Relaxed structures: P63/mcm Hf5Si3(0001) on P63/mmc Ru(0001)

1 cell of Hf5Si3(0001) on 9 of Ru(0001), with [2-1-10] along [11-20]; the film is strained by +3.2% and +3.2% in the plane and −1.3% along its normal. The learned potential PET-MAD placed the film on the substrate, for up to three pairs of terminations. DFT then relaxed up to 6 Å on each side of the interface, with the rest of the substrate held and the rest of the film rigid, and the same atoms of each slab alone.

The interface (25 Hf, 54 Ru and 15 Si atoms), relaxed in r2SCAN+rVV10:
94
Lattice="8.0975 0 0 -4.0488 7.0126 0 0 0 38.4" pbc="T T F"
Ru 0.001 1.557 6.928
Ru 2.7 1.557 6.928
Ru 5.399 1.557 6.928
Ru -1.349 3.895 6.928
Ru 1.35 3.895 6.928
Ru 4.05 3.895 6.928
Ru -2.698 6.232 6.928
Ru 0.001 6.232 6.928
Ru 2.7 6.232 6.928
Ru 1.35 0.779 8.981
Ru 4.049 0.779 8.981
Ru 6.748 0.779 8.981
Ru 0 3.117 8.981
Ru 2.699 3.117 8.981
Ru 5.399 3.117 8.981
Ru -1.349 5.455 8.981
Ru 1.35 5.455 8.981
Ru 4.049 5.455 8.981
Ru -0.001 1.557 11.132
Ru 2.699 1.557 11.132
Ru 5.398 1.557 11.132
Ru -1.35 3.895 11.132
Ru 1.349 3.895 11.132
Ru 4.048 3.895 11.132
Ru -2.7 6.232 11.132
Ru -0.001 6.232 11.132
Ru 2.699 6.232 11.132
Ru 1.387 0.758 13.287
Ru 4.076 0.751 13.281
Ru 6.783 0.77 13.278
Ru 0.028 3.101 13.281
Ru 2.725 3.1 13.285
Ru 5.416 3.111 13.273
Ru -1.334 5.431 13.289
Ru 1.375 5.436 13.281
Ru 4.074 5.446 13.286
Ru 0.056 1.559 15.39
Ru 2.724 1.555 15.399
Ru 5.414 1.554 15.356
Ru -1.338 3.873 15.403
Ru 1.362 3.887 15.361
Ru 4.029 3.918 15.389
Ru -2.688 6.228 15.413
Ru 0.001 6.178 15.388
Ru 2.698 6.235 15.398
Ru 4.163 0.684 17.442
Ru 6.782 0.88 17.438
Ru 5.294 3.084 17.442
Ru 1.444 0.733 17.526
Ru 2.674 3.152 17.548
Ru -1.406 5.409 17.524
Ru 1.347 5.403 17.543
Ru 4.051 5.513 17.515
Ru 0.064 3.111 17.551
Si 0.35 1.547 19.471
Si 3.873 4.202 19.482
Si -0.169 5.916 19.48
Hf 3.39 1.593 19.676
Hf -1.662 3.273 19.69
Hf 2.323 6.803 19.693
Hf 1.354 3.885 20.442
Hf -2.694 6.233 20.418
Hf -0.621 1.539 22.128
Si 2.202 1.557 22.144
Hf 4.374 3.352 22.131
Hf 0.317 6.796 22.126
Si -1.084 4.331 22.153
Si 2.951 5.795 22.153
Hf 1.364 3.888 23.403
Hf -2.697 6.235 23.398
Si 0.46 1.548 24.813
Hf 3.348 1.552 24.813
Hf -1.666 3.332 24.813
Si 3.827 4.286 24.814
Si -0.228 5.83 24.814
Hf 2.378 6.781 24.814
Hf 1.353 3.888 26.161
Hf -2.695 6.226 26.161
Si 2.25 1.55 27.491
Hf -0.631 1.551 27.505
Hf 4.37 3.338 27.506
Si -1.117 4.282 27.494
Si 2.931 5.831 27.49
Hf 0.32 6.774 27.507
Hf 1.356 3.887 28.892
Hf -2.697 6.225 28.892
Hf 3.355 1.552 30.049
Hf -1.669 3.324 30.051
Hf 2.378 6.796 30.051
Si 0.496 1.553 30.284
Si 3.811 4.311 30.279
Si -0.241 5.804 30.279
Hf 1.355 3.9 31.548
Hf -2.702 6.228 31.549

The strained slab of P63/mcm Hf5Si3(0001) alone (25 Hf and 15 Si atoms), relaxed in r2SCAN+rVV10:
40
Lattice="8.0975 0 0 -4.0488 7.0126 0 0 0 25.6" pbc="T T F"
Si 0.373 1.56 6.68
Si 3.869 4.215 6.675
Si -0.187 5.904 6.703
Hf 3.326 1.552 6.864
Hf -1.658 3.355 6.874
Hf 2.383 6.774 6.866
Hf 1.371 3.886 7.798
Hf -2.715 6.239 7.796
Hf -0.627 1.564 9.4
Si 2.227 1.562 9.375
Hf 4.372 3.352 9.398
Si -1.094 4.333 9.367
Si 2.943 5.824 9.376
Hf 0.346 6.827 9.399
Hf 1.363 3.908 10.69
Hf -2.69 6.248 10.689
Si 0.464 1.562 12.077
Hf 3.352 1.565 12.077
Hf -1.662 3.346 12.076
Si 3.83 4.3 12.078
Si -0.224 5.844 12.077
Hf 2.382 6.795 12.078
Hf 1.357 3.901 13.424
Hf -2.691 6.24 13.425
Hf -0.628 1.564 14.769
Si 2.253 1.563 14.754
Hf 4.373 3.351 14.77
Si -1.113 4.295 14.757
Si 2.935 5.844 14.754
Hf 0.324 6.788 14.77
Hf 1.36 3.901 16.155
Hf -2.693 6.239 16.155
Hf 3.359 1.566 17.313
Hf -1.665 3.337 17.315
Hf 2.382 6.809 17.314
Si 0.5 1.567 17.547
Si 3.815 4.325 17.542
Si -0.237 5.817 17.543
Hf 1.359 3.914 18.811
Hf -2.698 6.241 18.812

The interface (25 Hf, 54 Ru and 15 Si atoms), relaxed in r2SCAN+rVV10:
94
Lattice="8.0975 0 0 -4.0488 7.0126 0 0 0 38.4" pbc="T T F"
Ru 0.001 1.557 7.075
Ru 2.7 1.557 7.075
Ru 5.399 1.557 7.075
Ru -1.349 3.895 7.075
Ru 1.35 3.895 7.075
Ru 4.05 3.895 7.075
Ru -2.698 6.232 7.075
Ru 0.001 6.232 7.075
Ru 2.7 6.232 7.075
Ru 1.35 0.779 9.128
Ru 4.049 0.779 9.128
Ru 6.748 0.779 9.128
Ru 0 3.117 9.128
Ru 2.699 3.117 9.128
Ru 5.399 3.117 9.128
Ru -1.349 5.455 9.128
Ru 1.35 5.455 9.128
Ru 4.049 5.455 9.128
Ru -0.001 1.557 11.279
Ru 2.699 1.557 11.279
Ru 5.398 1.557 11.279
Ru -1.35 3.895 11.279
Ru 1.349 3.895 11.279
Ru 4.048 3.895 11.279
Ru -2.7 6.232 11.279
Ru -0.001 6.232 11.279
Ru 2.699 6.232 11.279
Ru 1.387 0.782 13.413
Ru 6.742 0.778 13.405
Ru 2.72 3.072 13.41
Ru 5.422 3.076 13.413
Ru 4.073 5.445 13.438
Ru -1.305 5.453 13.411
Ru 1.345 5.455 13.405
Ru 4.068 0.767 13.451
Ru 0.019 3.103 13.474
Ru 0.004 1.382 15.483
Ru 4.056 3.71 15.469
Ru -1.486 3.973 15.463
Ru 1.515 3.981 15.473
Ru -2.533 6.321 15.478
Ru 2.53 6.322 15.479
Ru 5.408 1.537 15.726
Ru 2.712 1.568 15.724
Ru -0.016 6.23 15.736
Ru 0.006 3.131 17.136
Ru 4.047 5.456 17.134
Ru 1.294 0.781 17.791
Ru 5.417 3.193 17.76
Ru 1.383 5.396 17.806
Ru 4.055 0.77 17.876
Ru 6.718 0.817 18.161
Ru 2.722 3.051 18.204
Ru -1.311 5.471 18.231
Hf 0.001 3.132 19.43
Hf 4.058 5.467 19.426
Hf 2.111 0.782 20.406
Hf 5.018 2.469 20.39
Hf 0.973 6.118 20.406
Si 7.264 0.793 20.657
Si 2.446 3.573 20.662
Si -1.61 5.009 20.694
Hf 0.007 3.121 22.026
Hf 4.043 5.465 22.024
Si 0.914 0.786 23.336
Hf 6.098 0.788 23.343
Hf 3.028 2.562 23.346
Si 5.629 3.519 23.32
Si 1.57 5.083 23.335
Hf -1.008 6.05 23.337
Hf 0.004 3.125 24.701
Hf 4.052 5.463 24.701
Hf 1.998 0.789 26.047
Si 7.208 0.785 26.047
Hf 5.082 2.569 26.047
Si 2.477 3.523 26.048
Si -1.578 5.067 26.048
Hf 1.028 6.018 26.048
Hf 0.004 3.124 27.431
Hf 4.051 5.463 27.431
Si 0.883 0.787 28.748
Hf 6.101 0.789 28.694
Hf 3.026 2.564 28.694
Si 5.636 3.53 28.748
Si 1.587 5.057 28.747
Hf -1.025 6.022 28.693
Hf 0.005 3.126 30.302
Hf 4.048 5.46 30.302
Hf 0.975 6.121 31.25
Hf 2.107 0.787 31.252
Si 7.17 0.787 31.334
Hf 5.031 2.477 31.255
Si 2.5 3.481 31.335
Si -1.553 5.105 31.334

The strained slab of P63/mcm Hf5Si3(0001) alone (25 Hf and 15 Si atoms), relaxed in r2SCAN+rVV10:
40
Lattice="8.0975 0 0 -4.0488 7.0126 0 0 0 25.6" pbc="T T F"
Hf -0.048 3.106 6.799
Hf 4.059 5.407 6.799
Si 7.21 0.767 7.987
Si 2.456 3.511 7.989
Si -1.603 5.017 8.035
Hf 1.944 0.779 8.29
Hf 5.063 2.538 8.264
Hf 1.051 5.969 8.289
Hf 0.008 3.111 9.456
Hf 4.039 5.46 9.455
Hf 6.121 0.781 10.813
Hf 3.014 2.575 10.813
Si 5.628 3.516 10.835
Hf -1.019 6.027 10.83
Si 0.907 0.785 10.868
Si 1.575 5.074 10.868
Hf -0.001 3.116 12.178
Hf 4.048 5.454 12.177
Hf 1.994 0.779 13.524
Si 7.204 0.776 13.524
Hf 5.077 2.56 13.523
Si 2.472 3.514 13.525
Si -1.582 5.058 13.524
Hf 1.024 6.008 13.525
Hf -0.001 3.115 14.907
Hf 4.046 5.453 14.908
Si 0.879 0.778 16.225
Hf 6.096 0.78 16.17
Hf 3.021 2.554 16.17
Si 5.631 3.52 16.224
Si 1.583 5.047 16.223
Hf -1.029 6.012 16.17
Hf 0 3.116 17.779
Hf 4.044 5.451 17.779
Hf 2.103 0.778 18.728
Hf 5.026 2.467 18.731
Hf 0.971 6.111 18.726
Si 7.166 0.778 18.81
Si 2.496 3.472 18.811
Si -1.558 5.095 18.81

The interface (25 Hf, 54 Ru and 15 Si atoms), relaxed in r2SCAN+rVV10:
94
Lattice="8.0975 0 0 -4.0488 7.0126 0 0 0 38.4" pbc="T T F"
Ru 0.001 1.557 6.691
Ru 2.7 1.557 6.691
Ru 5.399 1.557 6.691
Ru -1.349 3.895 6.691
Ru 1.35 3.895 6.691
Ru 4.05 3.895 6.691
Ru -2.698 6.232 6.691
Ru 0.001 6.232 6.691
Ru 2.7 6.232 6.691
Ru 1.35 0.779 8.743
Ru 4.049 0.779 8.743
Ru 6.748 0.779 8.743
Ru 0 3.117 8.743
Ru 2.699 3.117 8.743
Ru 5.399 3.117 8.743
Ru -1.349 5.455 8.743
Ru 1.35 5.455 8.743
Ru 4.049 5.455 8.743
Ru -0.001 1.557 10.894
Ru 2.699 1.557 10.894
Ru 5.398 1.557 10.894
Ru -1.35 3.895 10.894
Ru 1.349 3.895 10.894
Ru 4.048 3.895 10.894
Ru -2.7 6.232 10.894
Ru -0.001 6.232 10.894
Ru 2.699 6.232 10.894
Ru 1.368 0.763 13.034
Ru 6.773 0.775 13.032
Ru 0.025 3.097 13.038
Ru 2.736 3.103 13.047
Ru 1.386 5.435 13.044
Ru 4.077 5.436 13.048
Ru 4.078 0.774 13.052
Ru 5.424 3.11 13.056
Ru -1.33 5.436 13.052
Ru 2.668 1.546 15.132
Ru 1.369 3.838 15.142
Ru 0.016 6.228 15.126
Ru 2.749 6.282 15.12
Ru 0.016 1.549 15.21
Ru 5.443 1.563 15.165
Ru -1.3 3.849 15.158
Ru 4.074 3.892 15.188
Ru -2.711 6.252 15.161
Ru 1.58 5.339 17.097
Ru -1.462 5.377 17.144
Ru 4.051 0.92 17.151
Ru 2.758 3.049 17.293
Ru 1.36 0.747 17.367
Ru 6.724 0.804 17.371
Ru 0.062 3.132 17.388
Ru 5.438 3.179 17.36
Ru 4.047 5.465 17.351
Hf 0.146 6.136 18.804
Si 2.652 1.221 19.503
Si 2.745 6.541 19.518
Si -0.781 3.774 19.641
Hf 5.259 1.979 19.743
Hf 2.158 3.906 19.735
Hf -2.833 5.546 19.744
Hf 0.21 1.477 20.742
Hf 0.201 6.21 21.24
Hf 3.224 2.083 22.337
Hf 3.214 5.647 22.335
Si 5.858 1.137 22.405
Hf -1.771 3.834 22.375
Si 1.097 3.811 22.382
Si -2.301 6.606 22.396
Hf 0.207 1.517 23.685
Hf 0.207 6.179 23.793
Si 2.673 1.11 25.084
Hf 5.279 2.061 25.084
Si -0.687 3.84 25.083
Hf 2.2 3.844 25.083
Hf -2.814 5.624 25.082
Si 2.679 6.579 25.084
Hf 0.205 6.178 26.436
Hf 0.203 1.505 26.462
Si 5.853 1.119 27.775
Hf 3.22 2.047 27.777
Hf -1.775 3.847 27.775
Si 1.096 3.819 27.774
Hf 3.215 5.631 27.775
Si -2.285 6.588 27.775
Hf 0.208 6.18 29.106
Hf 0.2 1.506 29.358
Hf 5.243 2.124 30.287
Hf 2.264 3.848 30.287
Hf -2.841 5.568 30.291
Si 2.708 1.052 30.483
Si -0.649 3.903 30.489
Si 2.61 6.576 30.488
Hf 0.2 6.191 31.753

The strained slab of P63/mcm Hf5Si3(0001) alone (25 Hf and 15 Si atoms), relaxed in r2SCAN+rVV10:
40
Lattice="8.0975 0 0 -4.0488 7.0126 0 0 0 26.88" pbc="T T F"
Hf 0.339 6.268 6.776
Si 2.855 1.174 7.997
Si -0.566 3.983 7.979
Si 2.783 6.625 7.978
Hf 5.409 2.168 8.249
Hf 2.357 3.93 8.221
Hf -2.686 5.697 8.22
Hf 0.331 1.587 9.153
Hf 0.358 6.266 9.398
Hf 3.367 2.147 10.741
Hf -1.626 3.924 10.737
Si 1.235 3.899 10.743
Hf 3.361 5.725 10.739
Si -2.137 6.692 10.748
Si 5.992 1.2 10.762
Hf 0.342 1.594 12.065
Hf 0.347 6.258 12.079
Si 2.808 1.189 13.44
Hf 5.415 2.14 13.44
Si -0.552 3.919 13.439
Hf 2.336 3.923 13.439
Hf -2.679 5.704 13.438
Si 2.814 6.658 13.44
Hf 0.338 1.584 14.818
Hf 0.341 6.258 14.792
Si 5.988 1.199 16.131
Hf 3.356 2.126 16.133
Hf -1.64 3.926 16.131
Si 1.232 3.898 16.13
Hf 3.35 5.711 16.131
Si -2.15 6.668 16.131
Hf 0.343 6.259 17.462
Hf 0.336 1.585 17.714
Hf 5.378 2.203 18.643
Hf 2.399 3.927 18.643
Hf -2.705 5.647 18.647
Si 2.843 1.131 18.839
Si -0.514 3.982 18.845
Si 2.745 6.655 18.844
Hf 0.336 6.27 20.109
